Relaxed crystal structures

Si7N8 (Imm2), relaxed in r2SCAN:
{"group": "Imm2", "cell": {"a": 7.765, "b": 9.332, "c": 4.867}, "sites": [["Si", "2a", 0, 0, 0.565], ["Si", "4d", 0, 0.3744, 0.8286], ["Si", "8e", 0.2028, 0.337, 0.33], ["N", "4d", 0, 0.3368, 0.178], ["N", "8e", 0.1776, 0.296, 0.6748], ["N", "4c", 0.3047, 0.5, 0.2741]]}

SrSi6N8 (Pmn21), relaxed in r2SCAN:
{"group": "Pmn2_1", "cell": {"a": 5.68, "b": 6.933, "c": 9.091}, "sites": [["Si", "2a", 0, -0.0135, 0.037], ["Sr", "2a", 0, 0.8865, 0.3697], ["Si", "4b", 0.2506, 0.6587, 0.6776], ["Si", "2a", 0, 0.0547, 0.678], ["Si", "2a", 0, 0.4157, 0.4619], ["Si", "2a", 0, 0.4053, 0.9002], ["N", "2a", 0, 0.1992, 0.5335], ["N", "4b", 0.251, 0.9056, 0.6517], ["N", "4b", 0.255, 0.4367, 0.0016], ["N", "2a", 0, 0.5742, 0.7621], ["N", "2a", 0, 0.1564, 0.8575], ["N", "2a", 0, 0.4151, 0.2691]]}

Sr7Si21N32 (Pm), relaxed in r2SCAN:
{"group": "Pm", "cell": {"a": 13.681, "b": 5.701, "c": 9.298, "beta": 90.1}, "sites": [["Si", "1a", 0.495, 0, 0.036], ["Sr", "1a", 0.9425, 0, 0.0072], ["Sr", "1a", 0.4352, 0, 0.3664], ["Sr", "1a", 0.944, 0, 0.3748], ["Sr", "1b", 0.0669, 0.5, 0.4916], ["Sr", "1b", 0.5672, 0.5, 0.5161], ["Sr", "1b", 0.0641, 0.5, 0.863], ["Sr", "1b", 0.5446, 0.5, 0.8714], ["Si", "1a", 0.0302, 0, 0.6784], ["Si", "1a", 0.5238, 0, 0.6901], ["Si", "1a", 0.214, 0, 0.4615], ["Si", "1a", 0.7088, 0, 0.4683], ["Si", "1a", 0.2029, 0, 0.9034], ["Si", "1a", 0.7064, 0, 0.9069], ["Si", "1b", 0.4704, 0.5, 0.169], ["Si", "1b", 0.9755, 0.5, 0.1804], ["Si", "1b", 0.2885, 0.5, 0.9623], ["Si", "1b", 0.7971, 0.5, 0.9608], ["Si", "1b", 0.3061, 0.5, 0.3997], ["Si", "1b", 0.7979, 0.5, 0.4045], ["Si", "2c", 0.3338, 0.2506, 0.6859], ["Si", "2c", 0.8359, 0.2521, 0.6826], ["Si", "2c", 0.1695, 0.248, 0.1838], ["Si", "2c", 0.6721, 0.2487, 0.1816], ["N", "1a", 0.1004, 0, 0.5251], ["N", "1a", 0.5966, 0, 0.5372], ["N", "1a", 0.2874, 0, 0.7653], ["N", "1a", 0.7925, 0, 0.7718], ["N", "1a", 0.0868, 0, 0.8411], ["N", "1a", 0.5846, 0, 0.8636], ["N", "1a", 0.2159, 0, 0.2723], ["N", "1a", 0.7085, 0, 0.277], ["N", "1b", 0.4007, 0.5, 0.0245], ["N", "1b", 0.9119, 0.5, 0.0199], ["N", "1b", 0.2139, 0.5, 0.2715], ["N", "1b", 0.7015, 0.5, 0.2782], ["N", "1b", 0.4235, 0.5, 0.3384], ["N", "1b", 0.9086, 0.5, 0.3351], ["N", "1b", 0.2865, 0.5, 0.7712], ["N", "1b", 0.7907, 0.5, 0.7725], ["N", "2c", 0.457, 0.2488, 0.6763], ["N", "2c", 0.9577, 0.2455, 0.666], ["N", "2c", 0.2167, 0.2545, 0.0087], ["N", "2c", 0.7315, 0.2476, 0.0151], ["N", "2c", 0.0459, 0.2531, 0.1859], ["N", "2c", 0.549, 0.2487, 0.1465], ["N", "2c", 0.285, 0.2502, 0.5075], ["N", "2c", 0.7769, 0.2516, 0.5128]]}

Ba7Si21N32 (Pm), relaxed in r2SCAN:
{"group": "Pm", "cell": {"a": 13.923, "b": 5.767, "c": 9.345, "beta": 90.2}, "sites": [["Si", "1a", 0.497, 0, 0.036], ["Ba", "1a", 0.9345, 0, 0.0008], ["Ba", "1a", 0.4345, 0, 0.3644], ["Ba", "1a", 0.9418, 0, 0.3704], ["Ba", "1b", 0.0752, 0.5, 0.4999], ["Ba", "1b", 0.5733, 0.5, 0.511], ["Ba", "1b", 0.0648, 0.5, 0.8695], ["Ba", "1b", 0.551, 0.5, 0.8667], ["Si", "1a", 0.0292, 0, 0.6811], ["Si", "1a", 0.5218, 0, 0.688], ["Si", "1a", 0.2118, 0, 0.4619], ["Si", "1a", 0.7096, 0, 0.469], ["Si", "1a", 0.2055, 0, 0.9013], ["Si", "1a", 0.7026, 0, 0.9022], ["Si", "1b", 0.47, 0.5, 0.1679], ["Si", "1b", 0.9758, 0.5, 0.18], ["Si", "1b", 0.2909, 0.5, 0.9616], ["Si", "1b", 0.794, 0.5, 0.9608], ["Si", "1b", 0.3042, 0.5, 0.3964], ["Si", "1b", 0.8001, 0.5, 0.3999], ["Si", "2c", 0.3327, 0.2498, 0.6829], ["Si", "2c", 0.8334, 0.2511, 0.6812], ["Si", "2c", 0.1705, 0.2492, 0.1802], ["Si", "2c", 0.6721, 0.249, 0.1787], ["N", "1a", 0.1013, 0, 0.5314], ["N", "1a", 0.6026, 0, 0.5479], ["N", "1a", 0.2881, 0, 0.7628], ["N", "1a", 0.7855, 0, 0.765], ["N", "1a", 0.0914, 0, 0.838], ["N", "1a", 0.5813, 0, 0.8633], ["N", "1a", 0.2106, 0, 0.2725], ["N", "1a", 0.7052, 0, 0.2762], ["N", "1b", 0.4013, 0.5, 0.0245], ["N", "1b", 0.9039, 0.5, 0.0296], ["N", "1b", 0.2152, 0.5, 0.2662], ["N", "1b", 0.7072, 0.5, 0.2694], ["N", "1b", 0.4187, 0.5, 0.3332], ["N", "1b", 0.9103, 0.5, 0.3347], ["N", "1b", 0.2906, 0.5, 0.7705], ["N", "1b", 0.7915, 0.5, 0.7718], ["N", "2c", 0.4535, 0.2411, 0.6674], ["N", "2c", 0.9535, 0.2367, 0.6723], ["N", "2c", 0.221, 0.2521, 0.0076], ["N", "2c", 0.728, 0.2462, 0.0101], ["N", "2c", 0.0489, 0.2615, 0.1768], ["N", "2c", 0.5501, 0.2528, 0.1473], ["N", "2c", 0.2808, 0.253, 0.506], ["N", "2c", 0.7774, 0.2535, 0.5089]]}

Sr7Si21N32 (Pm), relaxed in r2SCAN:
{"group": "Pm", "cell": {"a": 6.84, "b": 5.703, "c": 18.564, "beta": 90.05}, "sites": [["Si", "1a", 0.99, 0, 0.518], ["Sr", "1a", 0.8708, 0, 0.0015], ["Sr", "1a", 0.8878, 0, 0.1897], ["Sr", "1a", 0.8657, 0, 0.6768], ["Sr", "1b", 0.1325, 0.5, 0.2525], ["Sr", "1b", 0.1291, 0.5, 0.7532], ["Sr", "1b", 0.1022, 0.5, 0.4338], ["Sr", "1b", 0.1172, 0.5, 0.9364], ["Si", "1a", 0.0482, 0, 0.3458], ["Si", "1a", 0.0528, 0, 0.8377], ["Si", "1a", 0.4216, 0, 0.2336], ["Si", "1a", 0.4181, 0, 0.7301], ["Si", "1a", 0.4124, 0, 0.4531], ["Si", "1a", 0.401, 0, 0.9508], ["Si", "1b", 0.9452, 0.5, 0.0893], ["Si", "1b", 0.9412, 0.5, 0.5836], ["Si", "1b", 0.5858, 0.5, 0.4787], ["Si", "1b", 0.5791, 0.5, 0.9809], ["Si", "1b", 0.6007, 0.5, 0.2006], ["Si", "1b", 0.603, 0.5, 0.7002], ["Si", "2c", 0.666, 0.251, 0.3417], ["Si", "2c", 0.6676, 0.2518, 0.8414], ["Si", "2c", 0.3316, 0.2479, 0.0921], ["Si", "2c", 0.3454, 0.2491, 0.589], ["N", "1a", 0.1994, 0, 0.2709], ["N", "1a", 0.1872, 0, 0.7587], ["N", "1a", 0.569, 0, 0.3815], ["N", "1a", 0.585, 0, 0.8859], ["N", "1a", 0.1615, 0, 0.4337], ["N", "1a", 0.1746, 0, 0.9181], ["N", "1a", 0.4181, 0, 0.1379], ["N", "1a", 0.4257, 0, 0.6352], ["N", "1b", 0.8079, 0.5, 0.0113], ["N", "1b", 0.8102, 0.5, 0.5091], ["N", "1b", 0.4147, 0.5, 0.1365], ["N", "1b", 0.412, 0.5, 0.6371], ["N", "1b", 0.8289, 0.5, 0.17], ["N", "1b", 0.8326, 0.5, 0.6668], ["N", "1b", 0.5733, 0.5, 0.3846], ["N", "1b", 0.5732, 0.5, 0.8854], ["N", "2c", 0.9117, 0.2467, 0.3358], ["N", "2c", 0.9125, 0.2483, 0.8359], ["N", "2c", 0.4437, 0.2487, 0.0056], ["N", "2c", 0.4464, 0.2542, 0.5041], ["N", "2c", 0.0869, 0.253, 0.0854], ["N", "2c", 0.0959, 0.2478, 0.5768], ["N", "2c", 0.56, 0.2511, 0.2545], ["N", "2c", 0.5586, 0.2499, 0.7541]]}

Sr7Si21N32 (Cm), relaxed in r2SCAN:
{"group": "Cm", "cell": {"a": 13.707, "b": 11.406, "c": 9.279, "beta": 90.1}, "sites": [["Si", "2a", 0.495, 0, 0.036], ["Sr", "2a", 0.9366, 0, 0.0043], ["Sr", "2a", 0.4324, 0, 0.3676], ["Sr", "2a", 0.9449, 0, 0.373], ["Sr", "4b", 0.5654, 0.2505, 0.5037], ["Sr", "4b", 0.5546, 0.2502, 0.87], ["Si", "2a", 0.0289, 0, 0.6835], ["Si", "2a", 0.5237, 0, 0.6854], ["Si", "2a", 0.2094, 0, 0.4641], ["Si", "2a", 0.712, 0, 0.4648], ["Si", "2a", 0.2043, 0, 0.905], ["Si", "2a", 0.7027, 0, 0.9028], ["Si", "4b", 0.4713, 0.2486, 0.174], ["Si", "4b", 0.2918, 0.2489, 0.961], ["Si", "4b", 0.3014, 0.2477, 0.4012], ["Si", "4b", 0.3338, 0.1247, 0.6848], ["Si", "4b", 0.8348, 0.1267, 0.6826], ["Si", "4b", 0.1674, 0.1246, 0.1842], ["Si", "4b", 0.6718, 0.1243, 0.1792], ["N", "2a", 0.0958, 0, 0.5268], ["N", "2a", 0.6003, 0, 0.5362], ["N", "2a", 0.2892, 0, 0.7679], ["N", "2a", 0.7891, 0, 0.7677], ["N", "2a", 0.0884, 0, 0.8447], ["N", "2a", 0.5808, 0, 0.8603], ["N", "2a", 0.2114, 0, 0.274], ["N", "2a", 0.7098, 0, 0.2734], ["N", "4b", 0.4044, 0.2673, 0.0231], ["N", "4b", 0.2076, 0.2523, 0.2738], ["N", "4b", 0.4148, 0.2354, 0.3365], ["N", "4b", 0.2882, 0.2499, 0.7711], ["N", "4b", 0.4563, 0.1242, 0.6687], ["N", "4b", 0.9571, 0.1229, 0.6746], ["N", "4b", 0.2202, 0.128, 0.0116], ["N", "4b", 0.7248, 0.1237, 0.0089], ["N", "4b", 0.045, 0.1308, 0.1839], ["N", "4b", 0.5475, 0.1224, 0.1461], ["N", "4b", 0.2778, 0.1254, 0.5112], ["N", "4b", 0.7831, 0.1252, 0.5071]]}

Sr7Si21N32 (Pm), relaxed in r2SCAN:
{"group": "Pm", "cell": {"a": 6.849, "b": 11.41, "c": 9.281, "beta": 90.08}, "sites": [["Si", "1a", 0.99, 0, 0.036], ["Sr", "1a", 0.8629, 0, 0.3693], ["Sr", "1b", 0.8678, 0.5, 0.009], ["Sr", "1b", 0.8845, 0.5, 0.3764], ["Sr", "2c", 0.1268, 0.2491, 0.5056], ["Sr", "2c", 0.1032, 0.2494, 0.872], ["Si", "1a", 0.0432, 0, 0.6928], ["Si", "1a", 0.4125, 0, 0.471], ["Si", "1a", 0.4121, 0, 0.9098], ["Si", "1b", 0.0529, 0.5, 0.6802], ["Si", "1b", 0.4215, 0.5, 0.4625], ["Si", "1b", 0.3948, 0.5, 0.904], ["Si", "2c", 0.9378, 0.2494, 0.1765], ["Si", "2c", 0.5785, 0.2525, 0.9635], ["Si", "2c", 0.5984, 0.2467, 0.4038], ["Si", "2c", 0.6626, 0.1255, 0.6881], ["Si", "2c", 0.6657, 0.3742, 0.6842], ["Si", "2c", 0.3401, 0.1246, 0.1822], ["Si", "2c", 0.3295, 0.3755, 0.1864], ["N", "1a", 0.1876, 0, 0.5392], ["N", "1a", 0.5661, 0, 0.7663], ["N", "1a", 0.1638, 0, 0.8668], ["N", "1a", 0.4088, 0, 0.2789], ["N", "1b", 0.1953, 0.5, 0.5275], ["N", "1b", 0.5815, 0.5, 0.7747], ["N", "1b", 0.1667, 0.5, 0.8427], ["N", "1b", 0.4246, 0.5, 0.2728], ["N", "2c", 0.803, 0.2724, 0.0265], ["N", "2c", 0.4111, 0.2487, 0.2763], ["N", "2c", 0.8252, 0.2339, 0.3388], ["N", "2c", 0.5722, 0.2511, 0.7737], ["N", "2c", 0.9077, 0.1241, 0.6779], ["N", "2c", 0.9103, 0.3769, 0.669], ["N", "2c", 0.4493, 0.1263, 0.0136], ["N", "2c", 0.4309, 0.3742, 0.012], ["N", "2c", 0.0909, 0.1236, 0.1471], ["N", "2c", 0.0851, 0.3699, 0.1889], ["N", "2c", 0.5524, 0.125, 0.5142], ["N", "2c", 0.56, 0.3743, 0.5092]]}
